Relaxed structures from a DFT study of Bi on Al's site at the 1/2⟨110⟩ 60° dislocation in Al (Fm-3m)

They can include metastable forms and reference structures, such as a clean host or a free molecule. Learned potentials proposed many of the starting structures, and made any amorphous part.

The defect in the dipole's cell (Al629Bi), relaxed in PBEsol with the first 429 atoms held:
630
Lattice="43.3893 0 -0.7098 1.2841 27.7781 0.7352 0 0 8.5178" pbc="T T T"
Al 42.283 10.453 -0.291
Al 39.009 12.646 -0.262
Al 27.617 3.15 -0.191
Al 22.583 3.271 -0.233
Al 24.313 5.518 -0.17
Al 40.767 8.048 -0.192
Al 37.442 10.248 -0.186
Al 36.067 0.99 -0.058
Al 32.639 3.179 -0.118
Al 37.671 3.33 -0.068
Al 29.294 5.449 -0.14
Al 34.268 5.519 -0.109
Al 39.254 5.678 -0.104
Al 26.018 7.792 -0.125
Al 30.944 7.769 -0.119
Al 21.109 7.94 -0.125
Al 35.867 7.873 -0.133
Al 41.154 1.187 -0.003
Al 42.734 3.523 -0.03
Al 2.209 8.272 0.344
Al 3.698 10.674 0.251
Al 0.896 5.864 0.652
Al 2.873 1.386 0.794
Al 4.491 3.717 0.83
Al 39.265 24.295 0.781
Al 44.328 24.488 0.819
Al 40.845 26.63 0.753
Al 41.233 19.77 0.943
Al 42.745 22.14 0.854
Al 8.019 1.49 0.991
Al 42.991 15.171 1.014
Al 39.718 17.365 1.043
Al 18.273 1.177 1.109
Al 13.153 1.408 1.09
Al 9.747 3.768 1.118
Al 6.125 5.994 1.135
Al 41.42 12.756 1.096
Al 38.171 14.949 1.142
Al 25.104 3.194 1.203
Al 20.053 3.373 1.179
Al 14.944 3.61 1.175
Al 21.814 5.596 1.242
Al 43.195 8.152 1.166
Al 39.868 10.345 1.187
Al 36.594 12.546 1.214
Al 33.527 0.907 1.316
Al 30.129 3.143 1.265
Al 35.153 3.246 1.332
Al 26.805 5.466 1.262
Al 31.78 5.468 1.298
Al 36.758 5.592 1.316
Al 16.768 5.804 1.251
Al 41.759 5.77 1.322
Al 11.492 6.012 1.274
Al 28.48 7.762 1.299
Al 33.406 7.808 1.298
Al 23.559 7.853 1.292
Al 18.676 8.045 1.302
Al 38.322 7.954 1.264
Al 13.914 8.303 1.338
Al 35.008 10.167 1.269
Al 38.609 1.086 1.392
Al 40.196 3.424 1.367
Al 9.278 8.399 1.398
Al 20.391 10.314 1.353
Al 15.6 10.571 1.396
Al 17.28 12.84 1.433
Al 10.841 10.766 1.463
Al 12.485 13.056 1.479
Al 14.131 15.335 1.505
Al 9.285 15.421 1.545
Al 15.8 17.611 1.541
Al 2.543 26.828 1.519
Al 4.59 8.361 1.597
Al 6.091 10.733 1.584
Al 7.673 13.087 1.55
Al 4.438 15.35 1.617
Al 1.169 17.57 1.647
Al 6.042 17.709 1.586
Al 10.927 17.733 1.557
Al 2.744 19.945 1.594
Al 12.593 20.028 1.586
Al 7.667 20.05 1.58
Al 4.342 22.299 1.57
Al 14.298 22.302 1.631
Al 9.317 22.37 1.6
Al 5.97 24.639 1.578
Al 7.621 26.969 1.622
Al 2.851 12.971 1.67
Al 16.026 24.549 1.694
Al 10.992 24.67 1.651
Al 12.698 26.944 1.728
Al 1.298 10.569 1.763
Al 17.784 26.762 1.766
Al 1.9 3.621 2.147
Al 38.295 26.529 2.14
Al 0.314 1.288 2.159
Al 3.465 5.945 2.217
Al 41.802 24.394 2.223
Al 43.389 26.731 2.198
Al 5.437 1.463 2.298
Al 43.678 19.864 2.326
Al 40.24 22.048 2.268
Al 7.12 3.751 2.441
Al 43.83 12.869 2.449
Al 42.132 17.473 2.403
Al 38.805 19.665 2.425
Al 15.714 1.298 2.523
Al 10.59 1.477 2.476
Al 42.283 10.453 2.548
Al 40.58 15.061 2.495
Al 27.617 3.15 2.649
Al 22.583 3.271 2.606
Al 17.508 3.488 2.596
Al 12.357 3.721 2.583
Al 40.767 8.048 2.648
Al 39.009 12.646 2.577
Al 32.639 3.179 2.722
Al 29.294 5.449 2.7
Al 24.312 5.518 2.669
Al 34.268 5.519 2.73
Al 19.304 5.694 2.663
Al 39.254 5.678 2.736
Al 14.176 5.92 2.684
Al 8.78 6.023 2.666
Al 26.018 7.792 2.714
Al 30.943 7.769 2.72
Al 21.109 7.94 2.714
Al 35.867 7.873 2.706
Al 16.274 8.166 2.736
Al 37.442 10.248 2.653
Al 36.067 0.99 2.781
Al 41.154 1.187 2.837
Al 37.671 3.33 2.771
Al 42.734 3.523 2.809
Al 11.592 8.408 2.785
Al 17.988 10.436 2.791
Al 13.221 10.698 2.846
Al 6.946 8.365 2.88
Al 8.466 10.761 2.934
Al 14.886 12.964 2.875
Al 10.078 13.096 2.929
Al 16.541 15.235 2.907
Al 11.711 15.399 2.942
Al 5.264 13.044 3.023
Al 6.861 15.402 2.995
Al 3.602 17.651 3.031
Al 8.484 17.739 2.988
Al 13.367 17.689 2.969
Al 5.204 20.01 3.003
Al 15.051 19.967 3.008
Al 10.131 20.057 3.002
Al 1.852 22.226 2.984
Al 6.83 22.35 3.002
Al 11.806 22.353 3.037
Al 3.457 24.572 2.968
Al 8.481 24.676 3.034
Al 5.082 26.911 2.983
Al 3.698 10.674 3.091
Al 2.017 15.271 3.087
Al 13.506 24.626 3.097
Al 10.161 26.978 3.105
Al 2.209 8.272 3.184
Al 15.237 26.868 3.173
Al 0.896 5.864 3.491
Al 2.873 1.386 3.633
Al 39.265 24.295 3.62
Al 40.845 26.63 3.592
Al 4.491 3.717 3.669
Al 42.745 22.14 3.694
Al 44.328 24.488 3.658
Al 8.019 1.49 3.83
Al 41.233 19.77 3.782
Al 18.273 1.177 3.948
Al 13.153 1.408 3.929
Al 41.42 12.756 3.935
Al 42.991 15.171 3.853
Al 39.718 17.365 3.882
Al 25.104 3.194 4.042
Al 20.053 3.373 4.018
Al 14.944 3.61 4.014
Al 9.747 3.768 3.958
Al 6.125 5.994 3.974
Al 43.195 8.152 4.005
Al 39.868 10.345 4.027
Al 38.171 14.949 3.981
Al 30.129 3.143 4.105
Al 26.805 5.466 4.102
Al 31.78 5.468 4.137
Al 21.814 5.596 4.082
Al 16.768 5.804 4.09
Al 11.492 6.012 4.114
Al 28.48 7.762 4.138
Al 33.406 7.808 4.137
Al 23.559 7.853 4.131
Al 18.676 8.045 4.142
Al 38.322 7.954 4.104
Al 35.008 10.167 4.108
Al 36.594 12.546 4.053
Al 33.527 0.907 4.155
Al 38.609 1.086 4.231
Al 35.153 3.246 4.171
Al 40.196 3.424 4.206
Al 36.758 5.592 4.155
Al 41.759 5.77 4.161
Al 13.914 8.303 4.177
Al 9.278 8.399 4.238
Al 20.391 10.314 4.192
Al 15.6 10.571 4.235
Al 10.841 10.766 4.302
Al 17.28 12.84 4.272
Al 12.485 13.056 4.318
Al 14.131 15.335 4.344
Al 4.59 8.361 4.436
Al 6.091 10.733 4.423
Al 7.673 13.087 4.389
Al 9.285 15.421 4.384
Al 15.8 17.611 4.38
Al 6.042 17.709 4.425
Al 10.927 17.733 4.397
Al 2.744 19.945 4.433
Al 12.593 20.028 4.425
Al 7.667 20.05 4.419
Al 4.342 22.299 4.409
Al 9.317 22.37 4.44
Al 5.97 24.639 4.417
Al 2.543 26.828 4.358
Al 2.851 12.971 4.509
Al 4.438 15.35 4.456
Al 1.169 17.57 4.487
Al 14.298 22.302 4.47
Al 16.026 24.549 4.533
Al 10.992 24.67 4.49
Al 7.621 26.969 4.461
Al 1.298 10.569 4.602
Al 17.784 26.762 4.605
Al 12.698 26.944 4.567
Al 0.314 1.288 4.998
Al 1.9 3.621 4.986
Al 38.295 26.529 4.98
Al 43.389 26.731 5.037
Al 5.437 1.463 5.137
Al 3.465 5.945 5.056
Al 40.24 22.048 5.107
Al 41.802 24.394 5.062
Al 42.132 17.473 5.243
Al 43.678 19.864 5.165
Al 10.59 1.477 5.316
Al 7.12 3.751 5.281
Al 43.83 12.869 5.289
Al 40.58 15.061 5.334
Al 38.805 19.665 5.265
Al 15.714 1.298 5.362
Al 22.583 3.271 5.445
Al 17.508 3.488 5.436
Al 12.357 3.721 5.422
Al 42.283 10.453 5.387
Al 39.009 12.646 5.417
Al 27.617 3.15 5.488
Al 29.294 5.449 5.539
Al 24.312 5.518 5.508
Al 19.304 5.694 5.502
Al 14.176 5.92 5.523
Al 8.78 6.023 5.506
Al 35.867 7.873 5.545
Al 40.767 8.048 5.487
Al 37.442 10.248 5.493
Al 36.067 0.99 5.62
Al 32.639 3.179 5.561
Al 37.671 3.33 5.61
Al 42.734 3.523 5.648
Al 34.268 5.519 5.57
Al 39.254 5.678 5.575
Al 26.018 7.792 5.553
Al 30.944 7.769 5.56
Al 21.109 7.94 5.553
Al 16.274 8.166 5.576
Al 11.592 8.408 5.624
Al 17.988 10.436 5.63
Al 41.154 1.187 5.676
Al 6.946 8.365 5.72
Al 13.221 10.698 5.685
Al 14.886 12.964 5.714
Al 16.541 15.235 5.746
Al 8.466 10.761 5.773
Al 10.078 13.096 5.768
Al 6.861 15.402 5.835
Al 11.711 15.399 5.781
Al 8.484 17.739 5.827
Al 13.367 17.689 5.809
Al 5.204 20.01 5.842
Al 15.051 19.967 5.847
Al 10.131 20.057 5.841
Al 1.852 22.226 5.823
Al 6.83 22.35 5.841
Al 3.457 24.572 5.807
Al 5.082 26.911 5.823
Al 3.698 10.674 5.93
Al 5.264 13.044 5.863
Al 2.017 15.271 5.926
Al 3.602 17.651 5.871
Al 11.806 22.353 5.877
Al 13.506 24.626 5.936
Al 8.481 24.676 5.873
Al 10.161 26.978 5.945
Al 2.209 8.272 6.023
Al 15.237 26.868 6.012
Al 0.896 5.864 6.33
Al 40.845 26.63 6.432
Al 2.873 1.386 6.472
Al 4.491 3.717 6.508
Al 42.745 22.14 6.533
Al 39.265 24.295 6.459
Al 44.328 24.488 6.497
Al 41.233 19.77 6.622
Al 8.019 1.49 6.669
Al 42.991 15.171 6.692
Al 39.718 17.365 6.722
Al 18.273 1.177 6.787
Al 13.153 1.408 6.769
Al 9.747 3.768 6.797
Al 6.125 5.994 6.814
Al 43.195 8.152 6.845
Al 41.42 12.756 6.775
Al 38.171 14.949 6.82
Al 30.129 3.143 6.944
Al 25.104 3.194 6.882
Al 20.053 3.373 6.858
Al 14.944 3.61 6.853
Al 26.805 5.466 6.941
Al 21.814 5.596 6.921
Al 16.768 5.804 6.929
Al 38.322 7.954 6.943
Al 35.008 10.167 6.948
Al 39.868 10.345 6.866
Al 36.594 12.546 6.893
Al 33.527 0.907 6.995
Al 35.153 3.246 7.01
Al 40.196 3.424 7.046
Al 31.78 5.468 6.976
Al 36.758 5.592 6.995
Al 41.759 5.77 7
Al 11.493 6.012 6.953
Al 28.48 7.762 6.977
Al 33.406 7.808 6.976
Al 23.559 7.853 6.971
Al 18.676 8.045 6.981
Al 13.914 8.303 7.016
Al 20.391 10.314 7.032
Al 38.609 1.086 7.071
Al 9.278 8.399 7.077
Al 15.6 10.571 7.074
Al 10.841 10.766 7.142
Al 17.28 12.84 7.112
Al 7.673 13.087 7.228
Al 12.485 13.056 7.157
Al 14.131 15.335 7.183
Al 9.285 15.421 7.223
Al 15.8 17.611 7.219
Al 10.927 17.733 7.236
Al 4.342 22.299 7.248
Al 2.543 26.828 7.197
Al 4.59 8.361 7.275
Al 6.091 10.733 7.262
Al 2.851 12.971 7.348
Al 4.438 15.35 7.295
Al 1.169 17.57 7.326
Al 6.042 17.709 7.265
Al 2.744 19.945 7.273
Al 12.593 20.028 7.264
Al 7.667 20.05 7.258
Al 14.298 22.302 7.31
Al 9.317 22.37 7.279
Al 5.97 24.639 7.256
Al 10.992 24.67 7.33
Al 7.621 26.969 7.301
Al 1.298 10.569 7.442
Al 16.026 24.549 7.372
Al 17.784 26.762 7.445
Al 12.698 26.944 7.406
Al 0.314 1.288 7.838
Al 1.9 3.621 7.826
Al 38.295 26.529 7.819
Al 3.465 5.945 7.895
Al 40.24 22.048 7.947
Al 41.802 24.394 7.901
Al 43.389 26.731 7.876
Al 5.437 1.463 7.977
Al 43.678 19.864 8.005
Al 7.12 3.751 8.12
Al 43.83 12.869 8.128
Al 42.132 17.473 8.082
Al 38.805 19.665 8.104
Al 15.714 1.298 8.202
Al 10.59 1.477 8.155
Al 40.58 15.061 8.174
Al 17.508 3.488 8.275
Al 12.357 3.721 8.262
Al 19.304 5.694 8.341
Al 8.78 6.023 8.345
Al 14.176 5.92 8.362
Al 16.274 8.166 8.415
Al 11.592 8.408 8.464
Al 17.988 10.436 8.47
Al 13.221 10.698 8.524
Al 6.946 8.365 8.559
Al 8.466 10.761 8.613
Al 14.886 12.964 8.553
Al 10.078 13.096 8.607
Al 16.541 15.235 8.586
Al 11.711 15.399 8.621
Al 13.367 17.689 8.648
Al 3.457 24.572 8.647
Al 5.264 13.044 8.702
Al 6.861 15.402 8.674
Al 3.602 17.651 8.71
Al 8.484 17.739 8.667
Al 5.204 20.01 8.681
Al 15.051 19.967 8.687
Al 10.131 20.057 8.68
Al 1.852 22.226 8.663
Al 6.83 22.35 8.681
Al 11.806 22.353 8.716
Al 8.481 24.676 8.713
Al 5.082 26.911 8.662
Al 2.017 15.271 8.766
Al 13.506 24.626 8.776
Al 10.161 26.978 8.784
Al 15.237 26.868 8.852
Al 25.912 0.888 -0.261
Al 20.82 1.061 -0.303
Al 31 0.86 -0.159
Al 34.176 12.463 -0.158
Al 27.685 10.08 -0.099
Al 32.571 10.105 -0.126
Al 22.809 10.203 -0.08
Al 29.331 12.383 -0.088
Al 30.942 14.721 -0.095
Al 24.476 12.469 -0.047
Al 26.125 14.723 -0.022
Al 27.782 16.975 0.011
Al 29.456 19.395 0.132
Al 24.559 19.507 0.201
Al 32.495 21.824 0.32
Al 27.167 22.025 0.335
Al 23.658 24.219 0.298
Al 28.935 24.123 0.382
Al 25.444 26.445 0.375
Al 30.626 26.36 0.485
Al 34.122 24.102 0.622
Al 35.742 26.433 0.665
Al 37.715 21.955 0.802
Al 23.361 0.971 1.125
Al 36.418 19.542 1.12
Al 28.458 0.853 1.203
Al 34.926 17.134 1.207
Al 25.243 10.125 1.33
Al 30.129 10.072 1.31
Al 31.756 12.406 1.3
Al 33.354 14.765 1.273
Al 26.902 12.403 1.356
Al 22.07 12.581 1.391
Al 28.542 14.691 1.37
Al 23.728 14.855 1.42
Al 30.168 17.025 1.371
Al 25.397 17.142 1.432
Al 31.746 19.439 1.43
Al 18.935 15.104 1.466
Al 20.605 17.365 1.505
Al 27.015 19.485 1.592
Al 22.26 19.641 1.587
Al 17.485 19.882 1.585
Al 24.467 21.922 1.632
Al 19.306 22.127 1.64
Al 29.832 21.815 1.651
Al 21.096 24.332 1.708
Al 26.234 24.192 1.754
Al 28.035 26.376 1.847
Al 22.885 26.53 1.783
Al 31.499 24.076 1.867
Al 33.182 26.36 2.002
Al 35.152 21.878 2.061
Al 36.713 24.198 2.147
Al 20.819 1.062 2.536
Al 37.318 17.244 2.539
Al 25.913 0.89 2.579
Al 35.764 14.841 2.631
Al 30.995 0.854 2.681
Al 27.685 10.076 2.74
Al 32.571 10.105 2.713
Al 34.176 12.463 2.682
Al 30.953 14.705 2.744
Al 32.549 17.066 2.715
Al 34.073 19.45 2.706
Al 22.811 10.205 2.758
Al 29.332 12.375 2.751
Al 24.48 12.477 2.79
Al 19.67 12.703 2.83
Al 26.128 14.765 2.81
Al 27.78 17.047 2.812
Al 21.328 14.968 2.862
Al 23.003 17.236 2.893
Al 18.209 17.501 2.944
Al 29.389 19.407 2.881
Al 24.644 19.526 2.972
Al 19.886 19.771 2.999
Al 27.105 21.883 3.072
Al 21.853 22.02 3.055
Al 16.794 22.227 3.059
Al 23.652 24.221 3.139
Al 18.555 24.448 3.124
Al 32.503 21.828 3.153
Al 28.864 24.085 3.229
Al 25.434 26.471 3.211
Al 20.334 26.644 3.194
Al 30.607 26.342 3.324
Al 34.132 24.105 3.461
Al 35.744 26.435 3.504
Al 37.715 21.955 3.641
Al 28.456 0.853 4.04
Al 23.362 0.969 3.97
Al 36.424 19.539 3.967
Al 30.13 10.072 4.15
Al 31.756 12.406 4.144
Al 33.355 14.764 4.116
Al 34.928 17.133 4.052
Al 25.243 10.126 4.167
Al 26.901 12.407 4.187
Al 22.07 12.578 4.228
Al 28.54 14.697 4.193
Al 30.171 17.021 4.177
Al 31.741 19.436 4.225
Al 23.725 14.849 4.257
Al 18.934 15.102 4.304
Al 25.389 17.123 4.283
Al 20.601 17.363 4.34
Al 27.033 19.415 4.261
Al 22.254 19.633 4.387
Al 17.485 19.882 4.428
Al 29.839 21.804 4.478
Al 24.476 21.914 4.479
Al 19.305 22.127 4.478
Al 26.201 24.216 4.548
Al 21.097 24.333 4.549
Al 22.883 26.53 4.624
Al 31.51 24.073 4.7
Al 28.031 26.376 4.686
Al 33.186 26.36 4.839
Al 35.152 21.873 4.901
Al 36.713 24.197 4.988
Al 25.913 0.888 5.419
Al 20.819 1.062 5.376
Al 37.32 17.243 5.381
Al 31.003 0.862 5.52
Al 34.176 12.463 5.523
Al 35.764 14.841 5.471
Al 34.053 19.45 5.547
Al 27.685 10.08 5.579
Al 32.571 10.105 5.553
Al 22.809 10.203 5.597
Al 29.331 12.385 5.588
Al 24.476 12.471 5.627
Al 26.124 14.728 5.645
Al 30.942 14.722 5.587
Al 27.784 16.98 5.624
Al 32.528 17.076 5.557
Al 29.456 19.353 5.626
Al 19.668 12.7 5.669
Al 21.321 14.958 5.7
Al 22.974 17.207 5.732
Al 24.552 19.466 5.732
Al 18.211 17.501 5.784
Al 19.9 19.77 5.841
Al 27.205 22.078 5.796
Al 21.843 22.01 5.889
Al 16.795 22.227 5.898
Al 32.502 21.819 5.991
Al 23.653 24.22 5.978
Al 18.556 24.448 5.963
Al 20.331 26.644 6.034
Al 28.962 24.133 6.075
Al 25.442 26.45 6.061
Al 30.633 26.366 6.164
Al 34.126 24.102 6.298
Al 35.743 26.433 6.343
Al 37.715 21.956 6.48
Al 23.363 0.967 6.808
Al 36.417 19.542 6.803
Al 28.455 0.853 6.88
Al 34.921 17.136 6.889
Al 25.242 10.125 7.007
Al 30.128 10.074 6.989
Al 26.901 12.398 7.031
Al 31.754 12.409 6.98
Al 28.538 14.689 7.04
Al 33.35 14.769 6.954
Al 30.137 17.054 7.044
Al 22.065 12.569 7.068
Al 23.713 14.821 7.097
Al 18.935 15.103 7.144
Al 25.354 17.028 7.115
Al 31.7 19.447 7.089
Al 20.604 17.368 7.183
Al 22.284 19.636 7.244
Bi 27.021 19.602 7.176
Al 17.488 19.882 7.266
Al 29.871 21.791 7.32
Al 24.418 21.897 7.306
Al 19.307 22.127 7.318
Al 26.235 24.15 7.409
Al 21.096 24.332 7.387
Al 31.517 24.076 7.544
Al 28.024 26.368 7.522
Al 22.886 26.529 7.463
Al 35.146 21.875 7.74
Al 33.189 26.361 7.679
Al 36.711 24.197 7.827
Al 37.319 17.243 8.218
Al 35.763 14.841 8.308
Al 32.528 17.079 8.392
Al 34.05 19.452 8.38
Al 19.669 12.701 8.51
Al 21.325 14.964 8.543
Al 22.987 17.22 8.573
Al 18.21 17.501 8.624
Al 19.903 19.77 8.677
Al 21.844 22.012 8.734
Al 16.795 22.227 8.737
Al 18.555 24.447 8.802
Al 20.332 26.644 8.872
